Relaxed structures from a DFT study of amorphous Os2Al3; melt-quenched

They can include metastable forms, forms that only their symmetry keeps from distorting, and reference structures, such as a clean host or a free molecule. Many lattices were held, and may come from another functional. Learned potentials proposed many of the starting structures, and made any amorphous part.

A cell of the glass (84 Al and 56 Os atoms), relaxed in PBEsol with its volume free:
140
Lattice="12.7969 0 0 0 12.7969 0 0 0 12.7969" pbc="T T T"
Al 2.296 8.538 0.071
Al 9.328 4.915 0.241
Al 7.5 6.828 0.326
Al 1.553 4.041 0.492
Os 12.683 2.157 0.6
Os 8.121 2.544 0.588
Al 6.323 4.333 0.619
Al 8.719 11.617 0.624
Os 4.767 8.205 0.652
Os 12.522 8.927 0.817
Os 7.84 9.215 0.771
Os 11.725 4.899 0.95
Os 3.121 6.004 1.027
Al 0.68 6.654 0.989
Os 6.463 0.508 1.066
Al 4.421 1.963 1.123
Al 5.932 10.812 1.243
Al 10.217 9.488 1.506
Al 10.379 2.741 1.663
Al 1.268 10.794 1.726
Os 3.517 12.155 1.687
Os 9.888 6.946 1.776
Al 1.733 1.13 1.866
Al 11.887 0.309 2.076
Os 5.561 6.094 2.187
Os 9.382 0.453 2.42
Os 5.999 2.973 2.694
Al 3.926 4.249 2.709
Al 7.94 5.747 2.763
Al 3.15 7.942 2.832
Al 12.599 3.397 2.862
Al 5.739 8.502 2.877
Al 1.591 5.511 3.153
Os 12.101 6.619 3.193
Al 8.354 8.401 3.178
Al 0.458 8.738 3.206
Os 11.699 10.857 3.204
Al 7.194 12.268 3.187
Al 10.422 4.805 3.339
Al 4.904 0.855 3.434
Al 8.28 2.524 3.414
Al 4.651 10.928 3.637
Os 2.271 10.173 4.012
Al 9.256 10.976 3.999
Al 2.495 12.738 3.987
Os 0.36 1.28 4.135
Al 10.943 8.739 4.412
Os 6.896 10.017 4.419
Os 10.532 2.567 4.468
Al 6.376 4.641 4.487
Al 10.984 0.113 4.629
Al 2.132 2.848 4.613
Os 9.5 6.712 4.727
Os 6.728 7.092 4.732
Al 4.249 6.267 4.77
Os 1.696 7.206 4.903
Os 8.544 0.521 5.147
Os 0.139 4.423 5.113
Al 0.397 11.483 5.116
Os 4.33 3.606 5.211
Os 4.286 8.762 5.206
Os 6.423 2.07 5.304
Os 6.03 12.296 5.443
Al 11.944 6.668 5.674
Os 3.928 1.062 5.817
Al 10.35 4.542 6.059
Al 2.403 5.001 6.107
Al 8.397 8.653 6.055
Al 3.424 11.29 6.05
Os 10.746 10.809 6.238
Al 12.092 2.135 6.346
Al 1.653 9.253 6.282
Al 1.577 0.901 6.477
Al 7.801 5.605 6.462
Os 8.159 11.105 6.594
Al 8.579 2.709 6.683
Al 5.779 7.653 7.013
Al 5.787 10.245 7.047
Os 11.853 8.74 7.118
Al 9.884 0.233 7.245
Al 4.801 5.072 7.228
Os 3.27 7.237 7.216
Al 9.816 6.945 7.35
Os 7.179 0.587 7.489
Al 5.34 2.429 7.595
Al 0.838 6.912 7.609
Al 12.552 12.074 7.618
Al 0.653 3.838 7.72
Os 2.939 2.901 7.827
Os 4.751 12.469 7.902
Os 11.691 5.451 8.009
Os 3.474 9.73 8.107
Os 9.005 4.71 8.446
Os 9.2 9.081 8.558
Al 0.83 9.646 8.642
Os 0.49 1.492 8.659
Al 2.844 5.325 8.819
Al 2.322 12.141 8.752
Al 11.056 3.11 8.959
Al 6.671 5.969 9.019
Os 6.698 8.881 9.047
Os 8.95 1.371 9.242
Al 7.214 3.18 9.23
Al 11.022 10.519 9.192
Al 8 11.467 9.221
Al 11.286 7.638 9.433
Al 11.213 0.57 9.632
Os 4.995 4.202 9.688
Os 2.037 7.654 9.7
Al 4.539 7.57 9.752
Os 6.182 0.592 9.895
Al 3.853 1.584 9.874
Al 5.075 10.857 9.905
Al 8.765 6.995 10.038
Al 0.327 5.699 10.12
Al 1.842 3.227 10.235
Os 0.289 11.543 10.185
Al 2.614 10.002 10.469
Os 10.629 5.316 10.651
Al 9.276 3.114 11.056
Os 7.604 5.005 11.14
Os 9.852 11.89 11.051
Al 0.266 8.91 11.17
Al 0.489 1.03 11.257
Al 8.919 9.593 11.286
Al 2.695 6.095 11.417
Al 12.123 3.607 11.533
Al 6.258 8.772 11.518
Al 8.037 0.769 11.618
Al 6.06 2.566 11.571
Os 6.924 11.282 11.624
Os 4.719 0.137 11.987
Os 3.85 3.875 12.034
Os 5.203 6.081 11.978
Al 2.184 11.955 12.116
Os 2.677 1.693 12.295
Al 11.101 7.117 12.349
Os 4.206 10.369 12.32
Al 11.792 10.93 12.302
Al 10.5 0.881 12.692

A cell of the glass (84 Al and 56 Os atoms), relaxed in PBEsol with its volume free:
140
Lattice="12.7546 0 0 0 12.7546 0 0 0 12.7546" pbc="T T T"
Al 4.057 0.462 0.131
Os 1.259 4.854 0.306
Os 3.651 3.526 0.635
Os 11.808 10.996 0.616
Al 6.046 2.074 0.672
Os 10.381 7.776 0.748
Al 7.755 10.361 0.694
Al 8.056 6.212 0.821
Os 4.005 10.791 0.821
Al 1.308 2.196 0.934
Os 6.134 4.474 1.143
Os 3.694 6.14 1.102
Al 8.375 3.26 1.421
Al 10.542 5.231 1.423
Al 2.818 8.569 1.412
Al 5.636 8.723 1.393
Al 1.414 10.687 1.637
Al 8.42 0.426 1.72
Al 0.428 7.001 1.787
Al 10.819 2.091 1.992
Os 9.732 10.631 2.133
Al 5.649 12.1 2.14
Os 2.553 0.206 2.447
Os 12.609 3.902 2.393
Os 7.934 8.225 2.388
Al 11.767 9.168 2.436
Al 12.674 12.743 2.379
Al 4.16 2.13 2.615
Al 2.105 4.776 2.697
Al 6.185 6.346 2.899
Os 8.502 5.178 3.115
Al 10.147 7.157 3.18
Al 3.836 10.424 3.206
Os 4.412 4.625 3.288
Os 3.575 7.23 3.395
Al 6.633 3.469 3.525
Os 1.266 8.842 3.453
Al 7.713 10.426 3.516
Al 1.267 2.277 3.613
Os 8.824 2.162 3.695
Al 9.726 12.494 3.84
Al 10.641 4.098 3.92
Al 6.737 0.761 4.071
Al 5.76 8.628 4.185
Os 11.808 11.006 4.214
Al 1.578 11.463 4.195
Os 11.816 1.275 4.417
Al 0.086 5.74 4.356
Al 4.058 0.149 4.475
Os 9.645 9.199 4.62
Os 5.816 11.156 4.769
Al 8.12 7.094 4.851
Al 3.991 2.957 5.073
Al 11.917 8.342 5.129
Os 2.463 5.236 5.221
Os 6.491 5.178 5.44
Os 3.458 9.353 5.367
Os 2.027 1.061 5.541
Os 10.613 6.253 5.487
Al 1.79 7.519 5.569
Os 12.556 3.62 5.664
Os 4.563 6.675 5.681
Al 10.145 2.442 5.853
Os 0.861 9.824 6.046
Os 8.203 0.736 6.052
Al 8.307 10.87 6.103
Al 8.769 4.727 6.21
Al 0.168 12.316 6.231
Al 6.636 2.769 6.32
Al 10.463 12.701 6.263
Os 6.925 8.729 6.42
Al 2.832 11.601 6.591
Al 5.857 0.038 6.677
Al 2.044 3.306 6.77
Os 10.995 10.408 6.777
Al 9.452 8.128 7.041
Al 5.028 10.276 7.112
Al 4.706 4.556 7.19
Os 4.253 2.059 7.35
Al 11.75 6.318 7.693
Al 12.459 2.147 7.833
Os 10.683 3.981 7.754
Al 2.593 6.071 7.79
Al 6.704 6.496 7.753
Os 4.581 7.898 7.808
Al 2.428 9.088 7.845
Al 2.171 0.884 8.169
Al 9.07 2.109 8.173
Al 12.349 8.978 8.168
Os 8.943 12.1 8.271
Os 0.698 4.507 8.547
Al 7.358 10.047 8.471
Os 1.019 11.237 8.473
Os 6.776 1.443 8.58
Os 4.335 12.196 8.597
Al 11.385 12.315 8.799
Al 9.095 5.533 8.917
Al 6.535 3.846 9.018
Al 9.94 9.79 9.084
Al 3.167 3.569 9.159
Os 8.222 7.853 9.329
Os 4.744 5.652 9.574
Os 3.923 10.05 9.709
Al 4.666 1.518 9.934
Al 0.748 6.62 9.885
Os 0.409 0.864 9.989
Al 11.395 4.959 10.041
Al 3.167 7.619 10.007
Os 1.127 9.088 10.045
Al 6.418 12.172 9.956
Os 11.263 7.67 10.093
Al 5.853 8.124 10.07
Al 11.031 2.291 10.237
Al 8.866 0.31 10.447
Al 2.643 12.372 10.481
Os 0.774 3.372 10.713
Os 8.117 10.588 10.804
Os 7.41 5.312 10.878
Al 7.397 2.334 11.011
Al 0.062 11.265 11.004
Al 2.927 5.13 11.245
Al 5.2 3.878 11.427
Al 9.354 6.801 11.35
Os 2.834 2.214 11.452
Al 9.318 4.057 11.712
Al 10.066 9.459 11.727
Al 5.684 10.354 11.682
Al 2.441 10.051 11.837
Os 4.295 8.289 12.105
Os 7.435 8.26 12.145
Al 11.994 6.279 12.209
Al 11.936 0.806 12.335
Al 5.697 6.363 12.288
Os 1.771 7.227 12.26
Al 12.594 8.862 12.261
Os 9.535 1.673 12.406
Os 11.685 3.706 12.466
Al 9.628 11.919 12.566
Os 6.78 12.655 12.58
Os 1.502 12.612 12.688

A cell of the glass (84 Al and 56 Os atoms), relaxed in PBEsol with its volume free:
140
Lattice="12.7401 0 0 0 12.7401 0 0 0 12.7401" pbc="T T T"
Al 0.831 2.103 0.053
Al 10.562 6.386 0.095
Os 6.876 8.519 0.343
Al 10.282 2.385 0.397
Al 3.703 3.062 0.75
Os 2.149 7.04 0.927
Al 4.682 12.09 0.909
Al 1.843 11.593 1.051
Os 7.29 12.055 1.069
Os 1.513 4.298 1.312
Os 3.707 9.718 1.324
Os 11.952 10.972 1.326
Al 8.746 10.008 1.37
Al 12.185 0.676 1.62
Al 11.673 4.077 1.615
Al 8.664 4.539 1.609
Al 0.686 8.918 1.571
Al 7.866 1.736 1.743
Os 12.482 6.472 1.656
Os 2.378 1.298 1.854
Os 4.111 5.485 1.865
Al 6.197 6.753 2.006
Al 8.567 7.563 2.017
Os 10.836 8.561 1.99
Al 9.662 12.295 2.104
Al 6.113 9.953 2.178
Os 5.171 1.478 2.36
Al 6.079 3.85 2.465
Al 3.738 7.761 2.872
Os 10.278 2.038 2.982
Al 0.657 2.611 3.127
Al 10.272 6.032 3.212
Os 3.591 11.939 3.245
Os 3.446 3.499 3.315
Os 1.986 9.927 3.327
Os 1.006 12.293 3.437
Al 1.908 5.651 3.522
Os 7.744 5.816 3.736
Os 12.029 10.055 3.716
Al 6.042 12.25 3.706
Al 12.557 7.563 3.894
Os 7.995 10.804 3.882
Os 12.267 4.803 3.975
Al 11.438 12.729 3.997
Al 8.514 3.463 4.067
Os 4.624 9.704 4.166
Al 5.165 5.484 4.312
Al 7.025 8.391 4.308
Al 8.6 0.39 4.371
Os 3.007 1.335 4.503
Os 9.959 8.227 4.508
Al 5.707 2.088 4.733
Al 11.188 2.887 5.238
Al 2.363 8.392 5.19
Al 10.146 10.739 5.164
Os 1.476 3.493 5.286
Al 0.728 1.072 5.396
Al 2.065 10.947 5.558
Os 4.015 3.736 5.844
Al 10.929 6.206 5.773
Os 0.938 6.438 5.826
Os 4.317 12.182 5.754
Al 4.899 8.052 5.958
Os 8.527 2.069 6.101
Al 8.313 6.834 6.083
Al 12.196 8.905 6.176
Al 6.22 10.586 6.161
Os 12.449 11.565 6.2
Os 8.361 9.334 6.312
Al 8.378 4.46 6.471
Al 10.63 0.529 6.578
Al 3.206 5.945 6.702
Os 5.8 5.887 6.694
Al 6.41 0.544 6.85
Os 12.374 4.473 6.883
Os 8.458 11.842 6.85
Al 3.906 1.601 7.05
Al 6.292 3.193 7.154
Os 3.949 10.031 7.319
Al 1.858 12.644 7.47
Os 12.661 1.686 7.615
Os 10.17 8.156 7.619
Al 10.441 3.064 7.718
Al 1.781 3.57 7.791
Os 2.023 7.977 7.764
Al 6.837 8.087 7.785
Al 10.516 10.699 7.799
Os 9.881 5.622 8.074
Al 12.375 6.821 8.074
Al 8.811 0.987 8.395
Al 0.463 10.433 8.389
Al 4.42 7.597 8.512
Al 4.283 4.136 8.585
Al 7.261 5.608 8.729
Os 5.511 1.677 9.047
Os 8.298 3.24 8.998
Os 8.337 9.786 9.004
Al 4.12 12.216 8.972
Al 7.016 12.039 9.126
Al 5.614 9.95 9.241
Al 11.75 12.598 9.23
Os 2.706 1.815 9.305
Al 12.122 4.564 9.347
Al 2.715 9.927 9.524
Al 2.423 6.317 9.677
Al 8.897 7.381 9.736
Os 0.696 8.32 9.906
Al 10.886 9.194 9.934
Os 1.479 12.45 9.904
Os 9.482 11.951 9.998
Al 0.123 1.957 10.113
Al 6.356 3.802 10.324
Os 4.962 5.936 10.379
Os 11.212 6.671 10.41
Os 6.485 7.883 10.378
Al 10.11 2.043 10.499
Al 7.465 1.389 10.629
Al 9.695 4.659 10.606
Al 1.733 3.838 10.696
Os 4.14 3.127 11.058
Os 5.581 12.396 11.216
Al 7.679 10.666 11.535
Os 3.095 11.197 11.616
Os 12.038 3.757 11.707
Al 0.413 10.921 11.658
Al 0.525 6.133 11.836
Os 11.625 0.516 11.856
Al 3.166 0.927 11.884
Al 5.176 9.895 11.865
Al 7.726 6.255 12.033
Os 9.317 8.452 11.995
Al 2.168 8.837 11.956
Al 3.174 5.311 12.138
Al 10.513 10.734 12.073
Os 8.03 3.432 12.214
Os 12.124 8.611 12.215
Al 9.044 0.225 12.281
Al 5.918 1.761 12.645
Al 5.672 4.654 12.636
Al 4.649 7.364 12.673
